Relaxed structures: amorphous Co48Fe30P22

A learned potential made each cell by melting and quenching, and DFT then relaxed it at 0 K.

A cell of the glass, with its volume free (Co48Fe30P22), relaxed in r2SCAN:
100
Lattice="10.4167 0 0 0 10.4167 0 0 0 10.4167" pbc="T T T"
Co 1.101 4.438 0.242
Fe 3.913 1.227 0.272
Co 3.181 8.053 0.35
Co 7.254 7.5 0.578
Co 9.629 3.257 0.716
Co 10.08 0.694 0.887
Fe 9.577 6.051 0.906
Fe 1.469 2.31 1.345
P 5.286 2.726 1.298
P 3.944 6.054 1.444
P 1.026 8.182 1.429
Co 2.024 10.171 1.388
Fe 6.14 5.036 1.468
Co 9.242 8.521 1.459
Fe 3.401 3.876 1.623
Co 1.838 6.168 1.553
P 8.052 0.668 1.73
P 4.092 9.649 1.729
Co 7.401 2.784 1.886
Co 5.725 0.736 2.096
Fe 5.331 7.528 2.1
P 8.443 4.611 2.558
Co 7.829 6.738 2.644
Co 7.184 9.222 2.554
Co 0.276 4.6 2.734
Fe 9.683 2.267 2.847
Co 2.701 8.069 2.942
Fe 3.435 1.528 2.964
P 1.077 0.691 3.155
Fe 0.015 7.306 3.327
Co 9.496 10.168 3.276
Fe 5.669 3.056 3.616
P 1.832 6.048 3.687
Co 4.699 9.439 3.776
Co 7.498 1.143 3.906
Fe 1.639 2.834 3.943
P 3.669 3.94 3.894
Fe 6.328 5.446 3.889
P 6.199 7.858 4.127
P 5.37 0.97 4.408
Co 8.081 3.365 4.428
Co 4.23 6.786 4.409
Fe 8.467 8.157 4.402
Fe 8.826 5.577 4.733
P 2.863 9.209 4.868
P 10.358 3.895 4.975
Fe 9.997 1.603 5.185
Fe 0.351 9.401 5.261
P 8.62 10.33 5.349
Fe 1.972 0.867 5.415
Co 2.5 4.926 5.39
Co 1.822 7.392 5.384
Co 6.561 9.669 5.469
Co 3.756 2.47 5.63
Co 5.029 4.554 5.672
P 10.04 7.196 5.774
Co 6.34 2.36 5.981
Co 6.49 6.812 6.021
P 7.159 4.539 6.127
Co 4.587 8.415 6.17
Fe 4.421 0.323 6.436
Co 1.341 3.005 6.568
P 3.971 6.242 6.554
Co 0.177 5.263 6.699
Fe 8.341 8.588 6.851
Co 2.305 9.475 6.958
Fe 9.245 3.061 7.071
Co 7.74 0.923 7.264
Fe 8.45 6.119 7.426
Fe 0.282 0.648 7.457
Co 3.468 4.056 7.579
Co 2.128 6.411 7.594
Co 0.261 8.178 7.639
Co 2.654 1.493 7.789
Co 4.968 2.123 8.011
Fe 5.655 5.528 8
Co 6.056 9.822 8.023
Co 7.094 3.438 8.085
Co 4.282 7.716 8.325
P 1.364 4.538 8.382
Co 6.774 7.7 8.543
P 9.118 9.757 8.535
P 2.213 8.274 8.755
Co 3.867 10.123 8.865
Co 0.552 2.52 9.045
Fe 9.484 4.62 9.054
Fe 8.793 1.652 9.27
Co 9.007 7.541 9.388
Fe 2.876 3.072 9.647
Co 7.403 5.541 9.669
Fe 3.148 5.614 9.689
Fe 6.297 1.315 9.789
Co 5.179 3.926 9.769
Co 0.87 6.789 9.769
P 1.705 0.802 9.862
Fe 0.409 9.228 9.992
Co 5.268 6.589 10.146
P 7.592 3.44 10.213
Co 7.879 9.836 10.292
Fe 5.541 9.176 10.37

A cell of the glass, with its volume free (Co48Fe30P22), relaxed in r2SCAN:
100
Lattice="10.3989 0 0 0 10.3989 0 0 0 10.3989" pbc="T T T"
P 3.039 7.148 0.049
Fe 6.996 1.212 0.137
Co 3.848 5.233 0.515
Co 9.584 8.138 0.602
Co 9.705 3.665 0.747
Co 6.523 5.673 0.718
Co 0.117 0.208 0.77
Co 1.795 8.693 0.834
Co 5.476 3.239 0.965
Co 4.264 0.947 1.061
Co 0.782 6.45 1.098
P 5.844 9.758 1.397
P 2.186 0.348 1.585
Fe 2.866 3.264 1.63
Co 5.197 7.458 1.64
P 7.624 7.575 1.693
Co 8.174 9.831 1.741
Fe 7.58 3.723 1.88
Co 8.98 5.847 1.932
P 0.881 4.476 1.964
Fe 0.72 2.131 2.172
Co 8.849 1.621 2.278
Co 2.895 6.975 2.32
Co 6.534 1.221 2.517
Fe 4.79 5.193 2.618
P 0.951 8.029 2.698
Fe 3.777 9.249 2.703
P 4.583 2.266 2.776
Fe 0.113 10.152 3.195
Co 9.477 3.883 3.326
Fe 6.858 6.168 3.373
Fe 9.153 8.064 3.388
Co 6.427 8.83 3.432
Co 2.689 1.195 3.536
Co 0.797 5.994 3.613
Co 6.084 3.586 3.685
P 2.99 5.588 3.991
Fe 1.391 3.61 4.064
Co 4.523 7.391 4.152
P 9.071 5.92 4.277
Fe 8.047 10.385 4.365
Co 5.302 1.04 4.543
Co 10.284 1.737 4.457
Fe 3.64 3.317 4.533
Fe 7.959 2.443 4.608
Fe 2.046 7.982 4.841
Co 3.728 9.616 5.089
Co 7.398 4.945 5.309
Fe 4.854 5.117 5.324
P 9.946 9.224 5.321
P 6.121 6.896 5.63
Fe 8.199 7.688 5.616
P 3.176 1.404 5.728
Co 1.272 0.26 5.787
Fe 9.905 4.313 5.783
Fe 5.972 9.258 5.828
Co 10.391 6.776 5.871
Co 5.822 2.972 5.974
Co 2.319 5.175 5.964
Co 1.371 2.804 6.315
P 6.885 1.027 6.447
P 9.676 2.064 6.544
Co 4.088 7.292 6.653
Co 4.775 0.735 7.008
Co 7.865 3.371 7.011
Fe 8.395 9.717 7.024
Co 3.834 3.443 7.073
P 1.925 7.1 7.074
Co 0.503 8.776 7.245
Fe 2.759 9.495 7.431
Fe 6.05 5.131 7.46
Co 8.602 5.587 7.462
Co 6.714 7.659 7.646
Co 0.608 5.309 7.76
Co 2.617 1.466 7.923
P 4.862 8.821 8.027
Fe 0.308 0.764 8.181
Co 8.255 1.491 8.282
P 1.912 3.542 8.322
Fe 3.217 5.533 8.41
Fe 9.072 7.797 8.448
Fe 5.92 2.517 8.457
Fe 9.906 3.435 8.605
Co 6.452 10.208 8.558
P 7.443 6.343 9.232
Fe 1.12 7.11 9.22
P 4.419 0.943 9.253
Fe 5.055 6.869 9.347
P 0.504 9.246 9.424
Fe 7.656 3.91 9.529
P 5.247 4.463 9.477
Co 8.712 9.957 9.605
Co 3.599 2.978 9.701
Co 2.335 0.148 9.806
Co 9.523 5.682 9.817
Co 1.192 2.248 10.086
Co 1.533 4.67 10.179
Co 6.922 8.388 10.183
Fe 4.319 9.103 10.206
P 9.239 1.75 10.267

A cell of the glass, with its volume free (Co48Fe30P22), relaxed in r2SCAN:
100
Lattice="10.3916 0 0 0 10.3916 0 0 0 10.3916" pbc="T T T"
Fe 2.249 0.406 0.012
Co 2.924 8.079 0.058
P 0.686 8.231 0.06
P 4.345 9.682 0.212
Fe 8.45 2.707 0.283
Fe 1.571 6.027 0.304
P 6.253 2.186 0.478
Fe 6.758 4.747 0.568
Co 4.506 6.077 0.589
Co 4.654 3.59 0.767
P 2.853 2.322 1.13
Co 0.612 2.371 1.22
Fe 6.27 8.997 1.238
Fe 10.203 10.228 1.235
Co 4.615 1.048 1.316
Co 9.757 4.804 1.396
Fe 7.559 0.663 1.517
Co 2.649 4.466 1.621
Co 7.771 6.835 1.868
Fe 10.144 7.323 2.01
Co 1.657 8.778 1.995
P 8.479 8.976 2.211
Co 2.974 6.849 2.402
P 5.448 7.16 2.393
Co 4.215 9.055 2.433
Co 6.447 3.023 2.471
P 7.874 4.666 2.514
Fe 2.425 0.526 2.642
Co 8.973 2.647 2.724
Co 4.824 5.052 2.765
P 0.997 5.322 2.804
P 0.195 1.237 3.109
Co 4.109 2.809 3.265
Fe 1.805 2.963 3.355
Co 5.306 0.627 3.463
Fe 6.614 8.864 3.673
Fe 8.791 0.113 3.761
Co 9.412 5.604 3.788
P 7.293 1.637 3.862
Co 1.02 7.134 4.04
Co 2.753 5.09 4.225
Fe 6.91 6.214 4.17
Co 8.901 7.856 4.211
Co 2.761 8.795 4.154
Fe 0.574 9.564 4.296
Fe 4.539 7.072 4.532
Co 7.707 3.867 4.595
Co 10.386 3.594 4.686
Co 3.322 0.958 4.773
Co 5.066 4.647 5.075
Co 1.072 1.424 5.191
Fe 5.577 2.409 5.248
Co 4.795 9.385 5.207
Co 6.826 0.237 5.539
Co 2.844 3.148 5.571
P 8.804 9.456 5.736
Fe 8.766 1.762 5.783
P 2.365 7.308 5.811
Fe 0.762 5.455 5.981
Co 6.934 8.179 5.964
Co 8.545 6.13 6.078
Co 0.151 8.107 6.181
Fe 2.363 9.64 6.319
P 6.065 6.234 6.424
P 9.068 4.038 6.465
Co 3.477 5.606 6.742
Fe 4.473 0.843 6.821
Fe 6.84 4.07 6.822
Fe 10.373 0.311 6.935
Fe 4.401 7.821 6.999
Co 0.443 2.919 7.053
Co 6.534 1.649 7.441
Co 4.575 3.402 7.379
Co 2.336 1.5 7.535
P 5.91 9.46 7.523
P 2.324 3.903 7.597
Co 8.002 10.04 7.729
P 9.937 6.76 7.821
Co 1.86 7.612 8.037
Fe 8.706 2.339 8.172
Co 7.779 7.371 8.176
P 1.509 9.884 8.417
Co 5.742 5.697 8.515
Fe 3.698 9.666 8.467
Co 0.777 5.153 8.56
Co 8.366 4.87 8.653
Co 10.019 8.853 8.692
P 3.711 6.76 8.902
Fe 6.372 3.341 9.026
Fe 0.272 1.333 9.301
Fe 4.199 1.887 9.274
Co 3.58 4.623 9.279
Co 5.456 8.12 9.374
Fe 6.197 0.309 9.53
Co 1.89 3.058 9.632
P 8.637 0.481 9.744
P 10.208 3.811 9.898
Co 9.492 6.627 10.05
P 7.038 6.75 10.109
Fe 8.133 8.761 10.241

A cell of the glass, with its volume free (Co48Fe30P22), relaxed in r2SCAN:
100
Lattice="10.4088 0 0 0 10.4088 0 0 0 10.4088" pbc="T T T"
Co 7.143 9.374 0.068
Co 4.244 2.615 0.169
P 4.578 6.521 0.198
Co 6.938 6.084 0.254
Fe 4.66 8.789 0.453
Fe 8.257 1.5 0.592
Co 0.448 8.16 0.678
Co 2.459 9.59 0.879
P 10.258 2.622 1.003
Fe 5.786 0.749 1.119
P 8.838 8.456 1.248
Fe 0.025 0.279 1.335
Co 2.031 3.422 1.316
Co 1.51 5.909 1.269
Fe 9.319 6.012 1.28
Co 6.296 3.521 1.463
Fe 4.104 4.66 1.938
Fe 2.644 1.216 2.017
Co 5.54 6.93 2.073
Fe 2.787 7.622 2.122
P 6.138 9.038 2.214
P 7.242 5.345 2.295
Co 8.689 3.374 2.351
Co 8.057 10.11 2.432
P 7.185 1.798 2.644
Fe 0.462 4.5 2.742
Fe 4.027 9.85 2.846
Fe 4.804 2.203 2.939
Co 7.769 7.638 3.046
Fe 0.533 1.837 3.2
Fe 0.408 7.166 3.226
Co 1.451 9.508 3.153
P 2.679 3.235 3.36
P 4.225 6.434 3.576
P 9.835 10.177 3.62
Co 8.85 5.441 3.721
Co 6.174 0.214 3.887
Co 2.236 5.677 3.912
Co 6.745 3.494 4.097
Co 6.368 5.877 4.33
Co 8.507 1.543 4.422
P 9.587 3.503 4.439
Co 4.437 4.216 4.368
Fe 5.548 8.317 4.443
Co 2.709 1.243 4.508
Fe 2.868 8.195 4.627
P 8.866 7.197 4.946
Co 1.351 3.478 5.024
Co 8.196 9.341 5.102
P 4.321 10.253 5.153
Co 5.095 2.004 5.395
Co 0.15 0.469 5.514
Co 0.42 8.33 5.452
Fe 0.129 5.582 5.608
Fe 4.247 6.373 5.691
P 7.186 2.423 6.038
Fe 8.103 4.897 6.024
P 2.361 5.162 6.065
Fe 6.846 7.328 6.218
Fe 2.243 9.862 6.344
Fe 6.345 0.085 6.396
P 1.691 1.802 6.403
Fe 5.758 4.378 6.446
Co 9.794 2.819 6.531
Co 3.4 3.206 6.475
Co 4.711 8.694 6.817
Co 8.547 0.886 7.024
P 9.635 9.372 7.029
Fe 2.553 7.541 7.116
Co 9.23 7.039 7.162
P 5.287 6.39 7.605
Fe 5.373 2.141 7.826
Co 1.084 5.839 7.842
Fe 0.659 0.588 7.944
Co 3.472 5.366 7.869
Co 7.523 8.972 7.873
Co 1.316 3.332 8.014
Co 7.577 3.265 8.03
Fe 9.495 4.701 8.093
Co 3.098 1.327 8.221
Co 7.369 5.784 8.218
Co 0.595 8.267 8.354
P 3.493 3.4 8.694
Co 2.984 9.354 8.682
Co 5.267 10.03 8.715
Co 7.229 0.822 8.892
Fe 9.636 2.216 9.055
Co 5.951 7.727 9.113
Fe 5.538 4.591 9.317
Co 9.257 9.971 9.367
Co 8.616 7.477 9.579
P 0.17 6.413 9.726
Fe 2.512 7.284 9.756
P 1.011 9.873 9.784
P 6.47 2.563 9.937
Co 0.483 4.265 10.08
Co 1.634 1.626 10.154
Co 3.128 4.946 10.206
P 3.843 0.501 10.252
Fe 8.306 4.136 10.344
